Relaxed structures from a DFT study of interstitial H in amorphous In-Ga-Zn oxide (In:Ga:Zn = 5:1:3)

They can include metastable forms and reference structures, such as a clean host or a free molecule. Learned potentials proposed many of the starting structures, and made any amorphous part.

A periodic cell (Ga8HIn40O96Zn24, charge -1), relaxed in r2SCAN:
169
Lattice="12.9606 0 0 0 12.9606 0 0 0 12.9606" pbc="T T T"
O 10.48 2.217 0.106
In 6.61 4.032 0.442
O 2.079 4.787 0.43
In 2.257 6.95 0.383
In 11.509 0.353 0.487
Zn 8.013 11.709 0.454
O 4.551 10.298 0.655
Zn 11.23 3.911 0.757
O 4.789 5.085 0.835
O 6.709 7.662 0.839
O 8.941 9.918 0.837
O 0.51 0.915 0.851
Ga 3.681 3.558 0.857
O 10.534 5.762 1.071
O 6.469 12.715 1.23
O 5.355 2.473 1.329
Zn 0.933 11.83 1.315
O 9.852 12.323 1.326
O 2.861 12.571 1.433
O 11.678 9.013 1.564
Zn 3.043 9.51 1.707
O 0.691 6.754 1.786
Ga 10.435 10.506 1.916
Zn 11.719 7.04 1.984
O 3.515 7.528 2.037
Zn 1.918 1.37 2.134
O 12.447 3.605 2.187
Zn 5.444 11.267 2.234
In 1.134 4.731 2.313
O 7.322 4.882 2.262
In 5.455 6.437 2.279
In 7.852 8.783 2.378
O 2.779 3.136 2.459
Zn 9.224 5.474 2.499
O 1.501 10.412 2.592
Zn 9.444 0.66 2.688
In 6.061 1.178 2.825
O 11.975 11.316 2.753
O 11.251 1.239 3.132
O 8.031 1.745 3.321
O 4.03 10.189 3.333
O 8.851 7.139 3.421
O 9.503 9.861 3.42
O 6.824 10.419 3.387
In 12.842 9.411 3.507
Ga 11.625 2.938 3.686
Zn 7.391 3.616 3.74
O 6.242 7.756 3.679
In 2.841 11.908 3.663
O 1.399 0.541 3.782
O 10.142 4.094 3.835
O 4.94 12.723 3.752
In 2.672 7.151 3.918
O 11.733 7.491 3.922
O 4.425 5.667 4.089
O 1.631 5.364 4.186
In 3.963 3.655 4.251
O 5.754 2.647 4.401
In 11.714 12.512 4.384
O 9.609 12.544 4.499
In 5.293 9.357 4.71
O 1.157 8.245 4.836
In 10.065 8.344 4.839
In 8.285 10.979 4.875
O 12.773 2.829 5.128
Zn 8.557 1.02 5.24
In 7.502 6.84 5.162
O 7.521 4.742 5.337
O 11.564 9.924 5.273
Ga 1.079 1.433 5.386
O 2.473 2.896 5.403
O 3.813 8.045 5.51
Zn 12.668 7.063 5.62
O 8.058 8.957 5.56
O 3.124 12.232 5.697
In 9.63 4.502 5.781
In 5.152 12.557 5.904
O 7.286 12.618 5.918
In 1.11 4.431 5.983
O 12.893 12.9 5.987
O 9.491 6.668 6.196
O 8.573 2.524 6.321
O 12.22 5.361 6.373
In 4.452 6.138 6.361
O 5.533 10.462 6.48
O 4.633 4.079 6.604
In 6.493 3.084 6.704
O 2.361 6.206 6.848
O 6.24 7.042 6.827
In 2.116 8.51 6.832
O 1.211 10.398 6.757
Ga 12.417 9.94 6.901
H 10.703 1.114 6.98
O 5.167 1.328 7.159
O 1.786 1.389 7.173
Zn 3.506 2.456 7.155
Zn 7.211 9.515 7.239
O 12.865 8.163 7.39
In 1.838 12.224 7.378
O 8.713 10.73 7.453
Zn 11.681 0.041 7.675
O 9.938 4.36 7.804
Zn 7.824 12.416 7.876
O 11.515 11.028 8.067
O 1.129 4.096 8.199
In 11.986 4.555 8.329
In 9.561 6.52 8.341
In 9.343 2.332 8.396
O 3.192 8.893 8.56
O 3.512 12.021 8.579
O 7.205 2.9 8.68
O 10.358 8.428 8.668
Ga 9.955 10.219 8.687
In 4.717 10.341 8.709
O 9.21 0.325 8.87
In 2.328 5.747 8.906
O 6.435 9.155 8.931
O 0.358 12.929 8.915
In 1.06 2.026 9.045
O 11.851 2.579 8.963
In 6.264 7.13 8.962
O 6.266 12.087 9.027
O 4.425 6.168 9.101
In 4.742 0.588 9.232
O 3.361 2.18 9.255
O 7.87 5.889 9.309
O 11.234 6.044 9.609
In 12.311 8.016 9.558
O 1.252 7.186 9.894
In 7.468 4.028 10.4
O 9.421 2.935 10.494
O 0.398 9.828 10.469
O 9.875 10.606 10.482
Zn 9.771 12.536 10.548
In 2.375 8.861 10.569
In 0.112 11.904 10.73
Zn 3.864 3.21 10.784
O 2.731 4.861 10.767
O 4.07 10.139 10.89
Zn 6.793 11.906 10.88
In 11.479 2.553 11.039
Ga 4.462 5.937 11.006
O 0.723 2.498 11.082
O 11.464 0.362 11.25
O 5.438 4.365 11.166
O 6.103 7.205 11.165
O 5.085 0.045 11.375
O 1.971 12.536 11.465
Zn 1.079 4.331 11.742
O 9.108 7.618 11.749
O 11.991 7.747 11.671
In 10.678 6.197 11.827
O 3.645 7.39 11.837
Zn 8.904 9.548 11.774
O 8.3 12.841 11.808
O 12.01 4.489 11.948
O 7.044 10.283 11.898
Zn 8.822 1.746 12.042
O 7.076 2.475 12.115
In 5.395 8.997 12.156
Zn 1.724 1.302 12.285
O 8.042 5.101 12.252
Ga 7.555 6.862 12.278
In 3.642 11.766 12.366
O 3.354 2.361 12.469
In 12.733 9.323 12.689
Zn 5.79 1.145 12.789
O 1.827 9 12.882
O 12.554 11.393 12.86

A periodic cell (Ga8HIn40O96Zn24, charge -1), relaxed in HSE06:
169
Lattice="12.9606 0 0 0 12.9606 0 0 0 12.9606" pbc="T T T"
O 10.509 2.202 0.074
In 11.513 0.328 0.414
In 6.604 4.03 0.447
O 2.082 4.804 0.43
In 2.269 6.955 0.399
Zn 8.036 11.724 0.459
O 4.543 10.293 0.635
Zn 11.254 3.901 0.75
O 8.943 9.935 0.847
O 0.49 0.902 0.855
Ga 3.68 3.56 0.856
O 4.797 5.076 0.865
O 6.723 7.65 0.861
O 10.546 5.758 1.072
O 6.479 12.716 1.234
O 5.353 2.464 1.31
Zn 0.933 11.829 1.319
O 9.888 12.339 1.332
O 2.859 12.565 1.432
O 11.691 9.031 1.559
Zn 3.036 9.519 1.71
O 0.697 6.742 1.782
Ga 10.442 10.509 1.927
Zn 11.731 7.053 1.986
Zn 1.911 1.365 2.131
O 3.511 7.528 2.055
O 12.445 3.622 2.21
Zn 5.444 11.269 2.223
In 1.135 4.734 2.305
O 7.332 4.868 2.254
In 5.455 6.441 2.287
O 2.773 3.141 2.45
In 7.858 8.776 2.375
Zn 9.227 5.479 2.504
O 1.493 10.419 2.611
Zn 9.461 0.684 2.691
In 6.045 1.184 2.812
O 11.962 11.308 2.802
O 11.23 1.278 3.214
O 8.008 1.736 3.318
O 4.033 10.207 3.322
O 8.841 7.145 3.427
O 9.499 9.853 3.416
O 6.821 10.394 3.367
In 12.836 9.424 3.527
Ga 11.633 2.975 3.721
Zn 7.352 3.617 3.741
O 6.235 7.747 3.693
In 2.849 11.916 3.662
O 1.444 0.562 3.8
O 4.951 12.728 3.751
O 10.15 4.119 3.869
In 2.664 7.144 3.921
O 11.729 7.508 3.924
O 4.423 5.658 4.091
In 3.941 3.658 4.233
O 1.651 5.354 4.172
O 5.717 2.652 4.37
In 11.681 12.535 4.394
O 9.586 12.534 4.497
In 5.275 9.352 4.688
O 1.161 8.246 4.83
In 10.058 8.341 4.834
In 8.266 10.969 4.841
O 12.799 2.858 5.141
Zn 8.51 1.01 5.228
In 7.501 6.854 5.171
O 7.497 4.756 5.33
O 11.557 9.883 5.296
Ga 1.079 1.45 5.389
O 2.488 2.917 5.423
O 3.805 8.044 5.494
Zn 12.666 7.085 5.628
O 8.071 8.966 5.557
O 3.142 12.21 5.692
In 9.568 4.495 5.787
In 5.156 12.549 5.894
O 7.28 12.58 5.915
In 1.136 4.452 5.987
O 12.877 12.921 5.97
O 9.48 6.662 6.205
O 8.524 2.517 6.32
In 4.459 6.133 6.327
O 12.273 5.386 6.396
O 5.523 10.45 6.45
O 4.649 4.086 6.625
In 6.476 3.088 6.727
O 1.206 10.409 6.739
O 2.39 6.211 6.847
O 6.232 7.026 6.824
In 2.118 8.524 6.818
Ga 12.42 9.94 6.912
H 10.683 1.13 7.035
O 5.176 1.312 7.16
O 1.793 1.379 7.166
Zn 3.518 2.454 7.158
Zn 7.192 9.527 7.229
O 12.89 8.178 7.405
In 1.849 12.224 7.359
O 8.702 10.704 7.502
Zn 11.707 0.042 7.677
O 9.957 4.343 7.782
Zn 7.81 12.389 7.884
O 11.511 11.024 8.072
O 1.153 4.103 8.197
In 12.002 4.549 8.31
In 9.582 6.508 8.342
In 9.311 2.338 8.393
O 3.162 8.907 8.551
O 3.502 12 8.572
O 7.211 2.954 8.684
O 10.382 8.409 8.678
Ga 9.965 10.195 8.701
In 4.697 10.325 8.704
O 9.142 0.353 8.89
In 2.34 5.756 8.898
O 6.392 9.133 8.908
O 0.388 12.926 8.91
In 1.071 2.03 9.035
O 11.891 2.595 8.965
In 6.264 7.117 8.957
O 6.238 12.069 9.033
O 4.424 6.191 9.12
In 4.72 0.555 9.229
O 3.375 2.158 9.26
O 7.885 5.909 9.307
O 11.25 6.028 9.597
In 12.327 7.999 9.556
O 1.262 7.182 9.892
In 7.468 4.049 10.41
O 9.432 2.945 10.478
O 0.409 9.825 10.473
O 9.867 10.595 10.486
Zn 9.764 12.524 10.525
In 2.371 8.85 10.566
In 0.136 11.893 10.712
Zn 3.858 3.215 10.782
O 2.734 4.866 10.752
O 4.052 10.127 10.885
Zn 6.789 11.898 10.884
In 11.486 2.558 11.018
Ga 4.458 5.941 11.007
O 0.723 2.491 11.072
O 11.476 0.347 11.209
O 5.435 4.373 11.166
O 6.107 7.219 11.173
O 5.075 0.039 11.379
O 1.97 12.522 11.481
Zn 1.095 4.319 11.739
O 11.993 7.757 11.661
In 10.703 6.205 11.837
O 3.646 7.386 11.849
O 9.119 7.599 11.783
Zn 8.902 9.535 11.784
O 8.305 12.841 11.808
O 12.007 4.489 11.94
O 7.038 10.266 11.89
Zn 8.83 1.756 12.014
O 7.089 2.488 12.121
In 5.387 9.004 12.134
Zn 1.713 1.294 12.284
O 8.011 5.1 12.252
Ga 7.551 6.863 12.288
In 3.643 11.76 12.36
O 3.326 2.382 12.47
In 12.739 9.322 12.685
Zn 5.825 1.133 12.78
O 12.562 11.384 12.85
O 1.818 8.983 12.886

A periodic cell (Ga8HIn40O96Zn24, charge -1), relaxed in r2SCAN:
169
Lattice="12.9606 0 0 0 12.9606 0 0 0 12.9606" pbc="T T T"
O 10.491 2.222 0.082
O 2.062 4.766 0.425
In 2.28 6.935 0.382
Zn 8.005 11.722 0.408
In 11.506 0.365 0.518
In 6.563 4.042 0.456
Zn 11.224 3.928 0.715
O 4.541 10.34 0.65
O 6.691 7.678 0.825
O 8.936 9.916 0.824
O 0.49 0.952 0.893
Ga 3.643 3.529 0.885
O 4.742 5.069 0.887
O 10.527 5.775 1.041
O 6.473 12.731 1.216
O 5.325 2.465 1.319
Zn 0.987 11.836 1.283
O 9.828 12.327 1.305
O 11.666 9.023 1.57
O 2.814 12.643 1.626
Zn 3.041 9.526 1.718
O 0.688 6.758 1.759
Ga 10.419 10.512 1.91
Zn 11.716 7.043 1.976
O 3.52 7.542 2.031
O 12.421 3.643 2.163
Zn 1.798 1.352 2.301
In 1.119 4.745 2.311
O 7.292 4.902 2.268
In 5.447 6.439 2.294
Zn 5.431 11.285 2.254
In 7.836 8.791 2.378
O 2.729 3.109 2.493
Zn 9.201 5.496 2.459
O 1.484 10.41 2.599
Zn 9.403 0.646 2.677
In 6.024 1.192 2.827
O 11.944 11.324 2.776
O 11.213 1.281 3.05
O 8.002 1.76 3.31
O 8.827 7.142 3.402
O 9.496 9.861 3.409
O 4.029 10.189 3.355
O 6.824 10.434 3.381
In 12.812 9.43 3.514
Ga 11.568 2.976 3.638
Zn 7.377 3.643 3.74
O 6.236 7.758 3.686
In 2.806 11.894 3.718
O 10.081 4.109 3.805
O 4.95 12.72 3.775
O 1.166 0.47 3.948
In 2.672 7.177 3.909
O 11.728 7.489 3.91
O 4.401 5.68 4.101
O 1.632 5.385 4.175
In 3.912 3.674 4.283
In 11.743 12.598 4.341
O 5.725 2.684 4.377
O 9.613 12.574 4.487
In 5.318 9.363 4.733
O 1.148 8.269 4.807
In 10.047 8.333 4.826
In 8.305 10.98 4.87
O 12.688 2.934 5.109
Zn 8.51 1.048 5.186
In 7.498 6.841 5.183
O 11.531 9.883 5.306
O 2.394 2.917 5.429
O 7.525 4.714 5.378
Ga 0.9 1.496 5.49
O 3.791 8.081 5.513
Zn 12.65 7.112 5.633
O 8.037 8.976 5.551
O 3.152 12.217 5.734
In 9.67 4.546 5.772
In 5.191 12.539 5.911
O 7.325 12.624 5.92
In 1.08 4.499 5.985
O 12.445 0.265 6.143
O 9.507 6.663 6.148
O 8.644 2.496 6.35
O 12.192 5.41 6.398
In 4.416 6.151 6.365
O 5.571 10.465 6.505
O 4.612 4.081 6.594
O 1.151 10.538 6.619
In 6.495 3.105 6.682
O 2.338 6.21 6.841
O 6.187 7.038 6.793
In 2.096 8.608 6.766
Ga 12.402 9.951 6.919
O 5.168 1.366 7.069
Zn 3.483 2.449 7.118
O 1.752 1.349 7.173
Zn 7.293 9.456 7.337
O 0.01 8.201 7.379
O 8.783 10.721 7.459
In 1.927 12.216 7.467
O 9.908 4.397 7.806
Zn 8.025 12.453 7.822
Zn 11.639 0.012 7.911
O 1.088 4.107 8.217
H 8.16 7.962 8.184
O 11.577 11.001 8.163
In 11.944 4.566 8.342
In 9.274 2.432 8.425
In 9.463 6.617 8.365
O 3.034 9.056 8.54
O 9.722 0.363 8.564
O 10.561 8.44 8.637
O 3.66 12.132 8.595
O 7.117 2.745 8.711
Ga 10.003 10.164 8.7
In 4.669 10.354 8.668
O 11.82 2.517 8.881
In 2.337 5.758 8.891
In 6.373 7.149 8.934
In 1.088 2.042 9.048
O 6.307 9.218 8.992
O 6.508 12.308 8.997
O 0.449 12.917 8.992
O 4.433 6.257 9.082
In 4.942 0.728 9.172
O 3.401 2.198 9.217
O 7.807 5.691 9.318
O 11.179 6.048 9.613
In 12.37 8.002 9.579
O 1.278 7.168 9.94
In 7.406 3.97 10.435
O 9.402 2.882 10.496
O 0.418 9.828 10.526
O 9.795 10.631 10.458
Zn 9.817 12.563 10.469
In 2.379 8.86 10.598
O 2.727 4.87 10.748
Zn 3.827 3.216 10.786
In 0.141 11.892 10.793
Zn 6.833 11.892 10.831
O 4.07 10.135 10.884
In 11.481 2.527 11.002
Ga 4.487 5.968 10.962
O 0.721 2.493 11.071
O 6.121 7.21 11.148
O 11.485 0.352 11.248
O 5.402 4.365 11.194
O 5.132 0.061 11.33
O 1.965 12.522 11.614
Zn 1.068 4.347 11.721
O 9.086 7.614 11.698
O 12.006 7.737 11.694
O 8.361 12.86 11.726
In 10.671 6.204 11.797
O 3.666 7.395 11.84
Zn 8.893 9.546 11.778
O 11.998 4.474 11.897
O 7.036 10.322 11.916
Zn 8.821 1.748 12.097
O 7.071 2.475 12.132
In 5.406 8.997 12.151
Zn 1.708 1.331 12.349
O 8.022 5.087 12.297
Ga 7.551 6.848 12.279
In 3.714 11.76 12.29
O 3.348 2.354 12.467
In 12.751 9.31 12.723
Zn 5.77 1.144 12.788
O 1.846 8.993 12.901
O 12.55 11.394 12.898

A periodic cell (Ga8HIn40O96Zn24, charge -1), relaxed in HSE06:
169
Lattice="12.9606 0 0 0 12.9606 0 0 0 12.9606" pbc="T T T"
O 10.518 2.209 0.057
O 2.064 4.778 0.427
In 2.297 6.933 0.397
Zn 8.018 11.734 0.41
In 11.512 0.339 0.452
In 6.548 4.038 0.459
O 4.513 10.357 0.603
Zn 11.251 3.918 0.713
O 6.692 7.677 0.831
O 8.929 9.938 0.835
O 0.464 0.956 0.897
Ga 3.637 3.523 0.895
O 4.742 5.059 0.917
O 10.534 5.77 1.038
O 6.474 12.733 1.212
O 5.319 2.459 1.31
Zn 1.031 11.857 1.254
O 9.862 12.342 1.308
O 11.671 9.042 1.558
O 0.693 6.754 1.746
Zn 3.03 9.542 1.709
O 2.779 12.705 1.744
Ga 10.423 10.519 1.922
Zn 11.724 7.057 1.971
O 3.517 7.547 2.047
O 12.419 3.671 2.194
Zn 5.413 11.3 2.239
In 1.12 4.759 2.307
O 7.288 4.899 2.26
In 5.442 6.437 2.304
Zn 1.736 1.37 2.353
In 7.836 8.786 2.372
O 2.711 3.126 2.498
Zn 9.198 5.502 2.462
O 1.468 10.412 2.593
Zn 9.421 0.675 2.675
In 6.008 1.197 2.816
O 11.918 11.311 2.839
O 11.191 1.337 3.117
O 7.978 1.759 3.302
O 4.021 10.215 3.337
O 8.811 7.15 3.404
O 9.489 9.85 3.403
O 6.813 10.411 3.352
In 12.801 9.445 3.525
Ga 11.57 3.024 3.678
Zn 7.329 3.647 3.738
O 6.224 7.748 3.695
In 2.788 11.907 3.732
O 10.079 4.14 3.836
O 4.981 12.718 3.779
In 2.659 7.177 3.909
O 11.721 7.506 3.902
O 1.114 0.487 4.001
O 4.386 5.671 4.102
O 1.627 5.395 4.168
In 3.888 3.673 4.278
In 11.735 12.65 4.339
O 5.686 2.687 4.351
O 9.599 12.572 4.47
In 5.295 9.365 4.699
O 1.148 8.28 4.8
In 10.039 8.33 4.82
In 8.291 10.979 4.817
O 12.688 2.974 5.145
Zn 8.478 1.04 5.168
In 7.495 6.86 5.19
O 11.531 9.824 5.339
O 7.491 4.727 5.373
Ga 0.862 1.519 5.526
O 2.393 2.939 5.452
O 3.78 8.083 5.493
O 8.048 8.991 5.539
Zn 12.64 7.142 5.635
O 3.163 12.225 5.73
In 9.596 4.54 5.779
In 5.202 12.533 5.891
O 7.329 12.586 5.91
In 1.098 4.527 5.992
O 9.495 6.655 6.149
O 12.399 0.297 6.156
In 4.425 6.147 6.328
O 8.584 2.487 6.352
O 12.246 5.45 6.435
O 5.545 10.456 6.471
O 4.624 4.086 6.606
O 1.156 10.55 6.633
In 6.478 3.109 6.701
In 2.089 8.609 6.75
O 2.371 6.207 6.842
O 6.18 7.025 6.789
Ga 12.411 9.956 6.935
O 5.171 1.352 7.059
Zn 3.487 2.452 7.123
O 1.747 1.346 7.181
Zn 7.298 9.466 7.319
O 0.03 8.218 7.396
O 8.791 10.701 7.501
In 1.945 12.222 7.463
O 9.929 4.37 7.782
Zn 8.046 12.44 7.808
Zn 11.644 0.004 7.927
O 1.106 4.111 8.222
H 8.17 7.938 8.191
O 11.581 10.994 8.182
In 11.957 4.566 8.329
In 9.245 2.44 8.424
In 9.476 6.611 8.368
O 3.016 9.025 8.523
O 9.723 0.388 8.562
In 4.647 10.296 8.609
O 3.663 12.085 8.606
O 7.12 2.786 8.716
O 10.576 8.425 8.659
Ga 10.015 10.144 8.722
O 11.858 2.538 8.898
In 2.357 5.756 8.883
In 6.38 7.135 8.926
O 6.289 9.196 8.949
In 1.089 2.048 9.049
O 6.534 12.337 8.991
O 0.485 12.909 9.005
In 4.939 0.693 9.144
O 4.443 6.264 9.098
O 3.421 2.166 9.221
O 7.822 5.695 9.327
O 11.182 6.032 9.607
In 12.384 7.989 9.576
O 1.282 7.149 9.931
In 7.405 3.984 10.446
O 9.411 2.883 10.483
O 0.444 9.822 10.525
O 9.792 10.624 10.469
Zn 9.828 12.555 10.459
In 2.378 8.82 10.589
O 2.736 4.865 10.731
Zn 3.829 3.21 10.784
O 4.082 10.069 10.837
In 0.171 11.876 10.788
Zn 6.865 11.887 10.813
In 11.49 2.531 10.992
Ga 4.491 5.962 10.961
O 0.729 2.476 11.073
O 6.132 7.217 11.15
O 11.508 0.34 11.218
O 5.404 4.365 11.198
O 5.143 0.062 11.306
Zn 1.088 4.331 11.719
O 9.101 7.597 11.74
O 12.013 7.752 11.682
O 1.964 12.478 11.701
O 8.378 12.861 11.727
In 10.702 6.213 11.802
Zn 8.892 9.535 11.793
O 12.002 4.471 11.893
O 3.674 7.378 11.852
O 7.027 10.311 11.902
Zn 8.828 1.76 12.079
O 7.079 2.482 12.142
In 5.415 8.982 12.147
In 3.758 11.704 12.15
O 7.989 5.08 12.303
Ga 7.552 6.842 12.285
Zn 1.713 1.322 12.37
O 3.335 2.368 12.471
In 12.765 9.308 12.724
Zn 5.79 1.133 12.781
O 1.845 8.967 12.886
O 12.566 11.385 12.889

A periodic cell (Ga8HIn40O96Zn24, charge -1), relaxed in r2SCAN:
169
Lattice="12.9606 0 0 0 12.9606 0 0 0 12.9606" pbc="T T T"
O 10.496 2.183 0.089
In 2.214 6.945 0.343
O 2.077 4.801 0.41
In 11.568 0.331 0.451
Zn 8.029 11.767 0.456
O 4.494 10.291 0.593
In 6.842 3.826 0.733
O 4.915 5.002 0.747
O 0.547 0.981 0.824
Ga 3.744 3.544 0.841
Zn 11.251 3.873 0.779
O 6.642 7.687 0.773
O 8.905 9.963 0.91
Zn 1.225 11.942 0.939
O 10.584 5.767 1.128
O 6.396 12.694 1.078
O 9.921 12.364 1.327
O 5.274 2.416 1.391
O 2.988 12.715 1.487
O 11.653 9.127 1.576
Zn 2.998 9.518 1.664
O 0.637 6.783 1.757
Zn 11.696 7.141 2.045
O 3.471 7.511 2.003
Ga 10.409 10.599 2.003
O 7.993 2.502 2.146
Zn 5.31 11.338 2.138
Zn 1.889 1.425 2.197
O 12.484 3.53 2.191
In 5.397 6.395 2.227
In 1.127 4.747 2.303
O 7.266 5.163 2.342
In 7.782 8.745 2.327
Zn 9.318 1.085 2.36
O 1.462 10.572 2.388
O 2.773 3.207 2.454
Zn 9.217 5.556 2.493
In 6.304 1.116 2.783
O 11.025 1.289 3.246
O 6.635 10.321 3.182
O 3.913 10.183 3.323
O 11.762 11.251 3.252
O 8.853 7.219 3.44
In 12.933 9.534 3.392
O 9.389 9.976 3.458
O 8.07 0.191 3.604
In 2.836 11.98 3.632
Ga 11.592 2.958 3.691
Zn 7.533 3.7 3.673
O 6.167 7.687 3.674
O 4.996 12.748 3.748
O 10.177 4.204 3.817
O 1.415 0.603 3.866
In 2.613 7.15 3.881
O 4.266 5.596 4.038
O 11.669 7.794 3.993
In 4.086 3.52 4.216
O 1.273 5.572 4.185
O 5.965 2.624 4.359
In 8.017 11.186 4.475
In 5.234 9.332 4.657
In 11.127 12.601 4.702
O 1.139 8.379 4.771
In 9.906 8.457 4.89
O 12.71 2.881 5.164
In 7.454 6.837 5.153
O 7.651 4.716 5.338
Zn 8.819 0.731 5.39
Ga 0.905 1.412 5.43
O 2.475 2.994 5.368
Zn 12.665 7.084 5.537
O 3.759 8.018 5.481
O 7.884 9.081 5.466
O 3.162 12.104 5.693
In 9.771 4.651 5.768
In 1.083 4.466 5.934
In 5.197 12.516 5.873
O 10.902 9.992 6.041
O 7.381 12.437 6.091
O 12.559 0.139 6.161
O 8.683 2.379 6.297
O 12.126 5.398 6.349
In 4.396 6.086 6.293
O 9.428 6.77 6.266
O 4.727 4.038 6.526
O 5.486 10.429 6.453
In 6.597 3.032 6.596
H 10.135 10.328 6.606
O 1.043 10.495 6.668
O 2.313 6.189 6.804
O 6.191 6.944 6.795
In 2.073 8.595 6.751
O 5.204 1.327 7.042
O 1.812 1.352 7.091
Zn 3.531 2.456 7.056
Zn 7.257 9.632 7.189
Ga 12.378 9.931 7.219
O 12.908 8.149 7.419
In 1.938 12.201 7.388
O 8.908 10.568 7.707
O 9.914 4.362 7.792
Zn 11.695 0.033 7.95
Zn 8.101 12.326 7.928
O 1.094 4.075 8.155
In 11.971 4.481 8.291
In 9.28 2.381 8.405
In 9.569 6.492 8.411
O 3.05 9.052 8.5
O 11.639 10.987 8.533
O 9.753 0.312 8.623
In 4.73 10.311 8.644
O 3.653 12.07 8.566
O 7.184 2.814 8.664
O 11.824 2.447 8.842
O 6.44 9.143 8.85
In 2.314 5.729 8.857
In 6.271 7.105 8.907
O 10.437 8.34 8.88
In 1.143 2.021 8.991
Ga 10.044 10.105 9.042
O 6.498 12.198 9.013
O 0.539 12.913 8.971
In 4.934 0.662 9.118
O 4.348 6.314 9.058
O 3.404 2.159 9.156
O 7.86 5.843 9.324
O 11.265 5.932 9.639
In 12.37 7.879 9.652
O 1.306 7.139 9.943
In 7.397 3.98 10.439
O 9.414 2.88 10.484
O 0.42 9.756 10.518
Zn 9.84 12.56 10.545
In 2.405 8.842 10.566
Zn 3.859 3.203 10.7
O 2.708 4.839 10.713
In 0.11 11.825 10.703
O 4.129 10.095 10.821
O 9.932 10.616 10.767
O 5.387 4.373 10.913
Ga 4.448 5.946 10.948
Zn 6.83 11.907 10.888
O 0.738 2.499 11.011
In 11.49 2.526 10.986
O 6.11 7.176 11.114
O 11.539 0.36 11.204
O 5.12 0.086 11.267
Zn 1.08 4.33 11.724
O 1.913 12.419 11.709
O 8.366 12.869 11.747
O 3.655 7.383 11.832
O 9.077 7.562 11.829
O 12.023 7.663 11.759
In 10.657 6.153 11.892
Zn 8.869 9.495 11.929
O 7.034 10.28 11.89
O 11.995 4.433 11.956
Zn 8.78 1.777 12.108
O 7.006 2.476 12.08
In 5.419 8.951 12.159
In 3.775 11.745 12.221
Zn 1.761 1.342 12.25
O 8.031 5.019 12.31
Ga 7.502 6.763 12.28
O 3.398 2.369 12.41
In 12.72 9.323 12.701
Zn 5.633 1.206 12.776
O 1.818 8.986 12.864
O 12.554 11.395 12.862
